Relaxed crystal structures

Cs2AgMoCl6 (Fm-3m), relaxed in r2SCAN:
{"group": "Fm-3m", "cell": {"a": 10.392}, "sites": [["Cs", "8c", 0.25, 0.25, 0.25], ["Mo", "4a", 0, 0, 0], ["Ag", "4b", 0.5, 0.5, 0.5], ["Cl", "24e", 0.2375, 0, 0]]}

Cs2AgTeCl (P63/mmc), relaxed in r2SCAN:
{"group": "P6_3/mmc", "cell": {"a": 4.858, "c": 19.429}, "sites": [["Cs", "4f", "1/3", "2/3", 0.1064], ["Ag", "2b", 0, 0, 0.25], ["Te", "2d", "1/3", "2/3", 0.75], ["Cl", "2a", 0, 0, 0]]}

Cs2Ag2Te2Cl (I4/mmm), relaxed in r2SCAN:
{"group": "I4/mmm", "cell": {"a": 4.347, "c": 25.16}, "sites": [["Cs", "4e", 0, 0, 0.4202], ["Ag", "4d", 0, 0.5, 0.25], ["Te", "4e", 0, 0, 0.1773], ["Cl", "2a", 0, 0, 0]]}

Cs3Ag4Te3Cl (P-6m2), relaxed in r2SCAN:
{"group": "P-6m2", "cell": {"a": 9.986, "c": 5.062}, "sites": [["Cs", "3k", 0.8539, 0.1461, 0.5], ["Ag", "3j", 0.2293, 0.7707, 0], ["Ag", "1e", "2/3", "1/3", 0], ["Te", "3j", 0.5089, 0.4911, 0], ["Cl", "1a", 0, 0, 0]]}

CsAg2TeCl (I4mm), relaxed in r2SCAN:
{"group": "I4mm", "cell": {"a": 4.668, "c": 14.518}, "sites": [["Cs", "2a", 0, 0, 0.019], ["Ag", "4b", 0, 0.5, 0.2609], ["Te", "2a", 0, 0, 0.3564], ["Cl", "2a", 0, 0, 0.6295]]}

CsAgCl2 (Pmmm), relaxed in r2SCAN:
{"group": "Pmmm", "cell": {"a": 4.099, "b": 4.28, "c": 14.182}, "sites": [["Cs", "2q", 0, 0, 0.3547], ["Ag", "2r", 0, 0.5, 0.1063], ["Cl", "1a", 0, 0, 0], ["Cl", "2t", 0.5, 0.5, 0.2189], ["Cl", "1h", 0.5, 0.5, 0.5]]}

Cs4Ag3InTe4Cl2 (C222), relaxed in r2SCAN:
{"group": "C222", "cell": {"a": 6.37, "b": 24.349, "c": 6.371}, "sites": [["In", "2a", 0, 0, 0], ["Ag", "2b", 0, 0.5, 0], ["Ag", "2c", 0.5, 0, 0.5], ["Ag", "2d", 0, 0, 0.5], ["Te", "8l", 0.2454, 0.0736, 0.2454], ["Cs", "8l", 0.2515, 0.1681, 0.7486], ["Cl", "4k", 0.25, 0.25, 0.2506]]}

Cs2AgSnAs2Cl (I-4m2), relaxed in r2SCAN:
{"group": "I-4m2", "cell": {"a": 4.313, "c": 23.687}, "sites": [["Cs", "4e", 0, 0, 0.4148], ["Ag", "2c", 0, 0.5, 0.25], ["Sn", "2d", 0, 0.5, 0.75], ["As", "4e", 0, 0, 0.1789], ["Cl", "2a", 0, 0, 0]]}

Cs2AgTeCl (P-6m2), relaxed in r2SCAN:
{"group": "P-6m2", "cell": {"a": 4.839, "c": 9.827}, "sites": [["Cs", "2g", 0, 0, 0.2851], ["Ag", "1c", "1/3", "2/3", 0], ["Te", "1e", "2/3", "1/3", 0], ["Cl", "1d", "1/3", "2/3", 0.5]]}

CsAg3Te2 (P-3m1), relaxed in r2SCAN:
{"group": "P-3m1", "cell": {"a": 4.735, "c": 9.222}, "sites": [["Cs", "1a", 0, 0, 0], ["Ag", "1b", 0, 0, 0.5], ["Ag", "2d", "1/3", "2/3", 0.3845], ["Te", "2d", "1/3", "2/3", 0.7131]]}

Cs4Ag4Te3Cl2 (P3m1), relaxed in r2SCAN:
{"group": "P3m1", "cell": {"a": 4.789, "c": 23.218}, "sites": [["Ag", "1a", 0, 0, 0], ["Ag", "1c", "2/3", "1/3", 0.0456], ["Ag", "1b", "1/3", "2/3", 0.955], ["Ag", "1b", "1/3", "2/3", 0.5005], ["Te", "1b", "1/3", "2/3", 0.084], ["Te", "1c", "2/3", "1/3", 0.9164], ["Te", "1a", 0, 0, 0.5005], ["Cs", "1a", 0, 0, 0.1975], ["Cs", "1a", 0, 0, 0.8031], ["Cs", "1c", "2/3", "1/3", 0.3792], ["Cs", "1c", "2/3", "1/3", 0.6219], ["Cl", "1b", "1/3", "2/3", 0.2886], ["Cl", "1b", "1/3", "2/3", 0.7124]]}
